Relaxed surfaces of Mg6B2N (P-6m2)

Miller indices refer to the conventional cell with roughly a = 3.1 Å, c = 32.2 Å. A slab's termination, or an adsorbate's site, needn't be the most stable one. Unless it was free, the lattice is the bulk crystal's, which may come from another functional.

A (0001) slab (4 B, 12 Mg and 2 N atoms), relaxed in r2SCAN with the first 13 atoms held:
18
Lattice="3.1501 0 0 -1.5751 2.7281 0 0 0 44.1075" pbc="T T F"
Mg 0 1.819 12.402
Mg 1.575 0.909 15.167
N 0 1.819 16.196
Mg 0 0 17.247
Mg 0 1.819 20.019
Mg 0 0 22.705
B 1.575 0.909 24.34
B 0 1.819 24.322
Mg 0 0 26.057
B 1.575 0.909 27.774
B 0 1.819 27.792
Mg 0 0 29.409
Mg 0 1.819 32.095
Mg 0 1.819 7.17
Mg 1.575 0.909 9.792
Mg 0 0 34.85
N 0 1.819 35.965
Mg 1.575 0.909 36.938

A (0001) slab (4 B, 12 Mg and 2 N atoms), relaxed in r2SCAN with the first 13 atoms held:
18
Lattice="3.1501 0 0 -1.5751 2.7281 0 0 0 44.1007" pbc="T T F"
B 1.575 0.909 11.48
B 0 1.819 11.463
Mg 0 0 13.198
B 1.575 0.909 14.915
B 0 1.819 14.932
Mg 0 0 16.55
Mg 0 1.819 19.236
Mg 0 0 22.007
N 0 1.819 23.059
Mg 1.575 0.909 24.088
Mg 0 1.819 26.853
Mg 1.575 0.909 29.474
Mg 0 1.819 32.095
Mg 0 1.819 7.133
Mg 0 0 9.841
Mg 1.575 0.909 34.84
N 0 1.819 35.942
Mg 0 0 36.929
